Relaxed surfaces of SrLa2TaS6Cl (P21)

Miller indices refer to the conventional cell with roughly a = 10.6 Å, b = 6.0 Å, c = 10.6 Å, beta = 120.0°. A slab's termination, or an adsorbate's site, needn't be the most stable one. Unless it was free, the lattice is the bulk crystal's, which may come from another functional.

A (10-1) slab (4 Cl, 8 La, 24 S, 4 Sr and 4 Ta atoms), relaxed in r2SCAN:
44
Lattice="5.8696 0 0 0 10.6122 0 0 0 32.0432" pbc="T T F"
S 4.233 2.656 7.935
S 0.008 5.757 7.881
La 1.499 3.154 8.28
Cl 4.336 8.952 8.387
Sr 1.493 8.207 9.057
S 1.352 0.559 9.152
La 4.41 0.733 9.941
Ta 4.955 5.336 9.919
S 2.681 5.412 10.003
S 5.865 3.414 10.814
S 5.738 6.993 11.265
S 2.803 9.146 11.656
S 2.9 2.156 12.13
Ta 1.98 0.217 12.94
S 5.588 0.197 12.919
La 1.505 4.845 12.923
S 4.302 4.996 13.686
Sr 4.376 7.955 13.987
Cl 1.374 7.29 14.565
La 4.417 2.464 14.803
S 2.795 10.466 15.032
S 1.373 3.118 15.089
S 5.729 0.607 17.011
S 4.308 7.955 16.954
La 1.482 8.61 17.241
Cl 4.308 3.783 17.478
Sr 1.441 3.118 18.057
S 1.368 6.077 18.357
Ta 4.915 0.244 19.103
S 2.653 0.264 19.125
La 4.44 6.228 19.12
S 5.835 8.917 19.913
S 5.738 1.927 20.387
S 2.803 4.08 20.778
S 2.93 7.659 21.229
S 5.616 5.662 22.04
Ta 2.02 5.737 22.125
La 1.475 10.34 22.102
S 4.287 10.514 22.891
Sr 4.427 2.867 22.986
Cl 1.401 2.121 23.656
La 4.433 7.919 23.763
S 1.299 8.417 24.109
S 2.943 5.316 24.162

A (10-1) slab (4 Cl, 8 La, 24 S, 4 Sr and 4 Ta atoms), relaxed in r2SCAN:
44
Lattice="5.8696 0 0 0 10.6122 0 0 0 33.5045" pbc="T T F"
S 2.531 3.45 7.884
S 2.753 7.227 8.252
Ta 1.923 5.235 9.082
La 1.595 9.739 9.217
S 5.54 5.256 9.275
S 4.511 10.03 9.471
Sr 4.338 2.491 10.13
Cl 1.39 1.604 10.748
La 4.415 7.453 10.921
S 2.777 4.945 11.208
S 1.464 8.274 11.378
S 4.334 2.394 13.072
S 5.74 5.729 13.192
La 1.486 3.102 13.355
Cl 4.365 8.919 13.59
Sr 1.498 8.227 14.297
S 1.415 0.584 14.586
La 4.459 0.737 15.283
S 2.686 5.357 15.269
Ta 4.949 5.361 15.29
S 0.01 3.398 16.023
S 5.801 7.033 16.575
S 2.866 9.115 16.929
S 2.945 2.139 17.482
Ta 2.014 0.176 18.214
S 5.621 0.179 18.236
La 1.524 4.8 18.222
S 4.35 4.952 18.918
Sr 4.433 7.922 19.207
Cl 1.43 7.229 19.914
La 4.421 2.434 20.149
S 2.805 10.42 20.312
S 1.399 3.142 20.433
S 4.399 7.875 22.127
S 5.711 0.592 22.297
La 1.48 8.696 22.583
Cl 4.324 3.933 22.756
Sr 1.403 3.045 23.375
S 1.576 6.118 24.034
S 2.605 0.281 24.229
La 4.53 6.41 24.287
Ta 4.858 0.302 24.422
S 5.687 8.922 25.253
S 5.466 2.086 25.62

A (001) slab (4 Cl, 8 La, 24 S, 4 Sr and 4 Ta atoms), relaxed in r2SCAN:
44
Lattice="5.8696 0 0 0 10.4424 0 0 0 32.5967" pbc="T T F"
Cl 4.223 7.436 7.87
S 0.003 0.387 8.005
Sr 1.44 8.243 8.395
S 4.343 3.34 8.77
La 1.576 2.833 9.226
S 1.362 5.585 9.445
S 2.688 0.061 10.146
Ta 4.96 0.153 10.074
La 4.387 5.686 10.218
S 5.701 8.591 10.878
S 0.013 1.706 11.487
S 2.901 3.557 11.863
S 2.773 7.17 12.436
La 1.472 10.005 13.045
Ta 1.984 5.179 13.201
S 5.592 5.21 13.166
S 4.296 10.094 13.798
La 4.441 2.384 14.168
S 1.375 1.839 14.66
Sr 4.384 7.486 15.174
S 2.827 4.896 15.293
Cl 1.38 8.318 15.492
Cl 4.315 2.125 17.105
S 5.761 5.547 17.304
Sr 1.45 2.956 17.423
S 4.31 8.604 17.937
La 1.506 8.058 18.429
S 1.361 0.348 18.798
S 2.657 5.233 19.431
Ta 4.919 5.264 19.396
La 4.406 0.438 19.552
S 5.708 3.272 20.161
S 5.835 6.885 20.734
S 2.948 8.736 21.11
S 2.766 1.851 21.718
La 1.452 4.756 22.379
Ta 2.025 10.289 22.523
S 5.622 10.381 22.451
S 4.297 4.858 23.151
La 4.511 7.609 23.37
S 1.409 7.103 23.827
Sr 4.375 2.199 24.202
S 2.938 10.055 24.591
Cl 1.289 3.006 24.727

A (100) slab (4 Cl, 8 La, 24 S, 4 Sr and 4 Ta atoms), relaxed in r2SCAN:
44
Lattice="5.8696 0 0 0 10.674 0 0 0 33.4148" pbc="T T F"
S 5.753 3.788 7.851
S 5.787 7.484 8.401
Ta 4.965 5.474 9.106
S 2.709 5.427 9.315
Sr 4.472 10.084 9.284
Cl 1.523 10.432 9.485
La 1.437 2.773 10.165
S 4.261 1.988 10.546
La 1.503 7.605 11.14
S 5.816 5.099 11.234
S 4.32 8.384 11.483
S 1.34 2.352 12.909
La 4.415 3.05 13.12
S 2.905 5.633 13.069
S 1.37 8.652 13.727
La 4.41 8.053 14.224
Cl 4.302 0.375 14.389
Ta 1.973 5.249 15.128
S 5.58 5.264 15.162
Sr 1.423 0.515 15.268
S 2.82 3.286 15.89
S 2.778 6.855 16.529
S 5.713 8.989 16.885
S 5.755 1.884 17.524
Sr 4.358 4.655 18.147
S 2.645 10.58 18.253
Ta 4.908 10.594 18.286
Cl 1.368 4.795 19.026
La 1.475 7.791 19.191
S 4.305 7.191 19.687
La 1.48 2.12 20.295
S 5.84 10.21 20.346
S 4.275 2.817 20.506
S 1.385 7.459 21.932
S 2.881 0.071 22.18
La 4.437 8.239 22.275
S 1.327 3.182 22.869
La 4.372 2.397 23.25
Cl 4.457 5.411 23.93
Sr 1.537 5.759 24.131
S 5.644 10.416 24.1
Ta 2.03 10.369 24.309
S 2.852 8.36 25.014
S 2.818 1.382 25.563

A (10-2) slab (4 Cl, 8 La, 24 S, 4 Sr and 4 Ta atoms), relaxed in r2SCAN:
44
Lattice="5.8696 0 0 0 18.1491 0 0 0 27.6404" pbc="T T F"
S 1.376 17.496 8.224
S 4.321 1.803 8.268
La 1.552 2.001 8.695
La 4.543 17.275 9.058
S 2.925 14.572 9.197
S 0.044 4.476 9.528
Cl 1.266 11.561 10.705
Sr 4.349 12.474 10.778
S 0.003 0.939 11.042
Ta 4.921 3.053 11.019
Ta 2.029 15.333 11.139
S 5.628 15.313 11.209
S 2.656 3.09 11.275
Cl 4.289 6.9 11.501
S 2.919 17.397 11.553
Sr 1.476 5.955 11.777
S 2.775 13.993 12.826
S 5.663 3.835 13.04
S 4.249 10.746 13.045
S 1.331 8.45 13.297
La 1.451 1.223 13.597
La 1.433 11.187 13.604
La 4.386 8.147 14.043
La 4.368 16.332 14.037
S 4.266 0.92 14.343
S 2.728 5.535 14.6
S 1.314 16.773 14.595
S 5.709 13.526 14.814
Sr 4.411 3.416 15.864
Cl 1.354 2.47 16.14
S 5.854 10.122 16.088
S 5.591 6.28 16.366
S 2.693 12.206 16.431
Ta 4.964 12.186 16.502
Ta 1.986 6.317 16.622
S 2.937 8.432 16.599
Sr 1.414 15.045 16.862
Cl 4.201 15.958 16.936
S 2.979 4.894 18.112
S 5.86 12.948 18.444
La 1.608 10.245 18.582
La 4.486 7.369 18.946
S 1.386 7.567 19.373
S 4.311 10.023 19.417
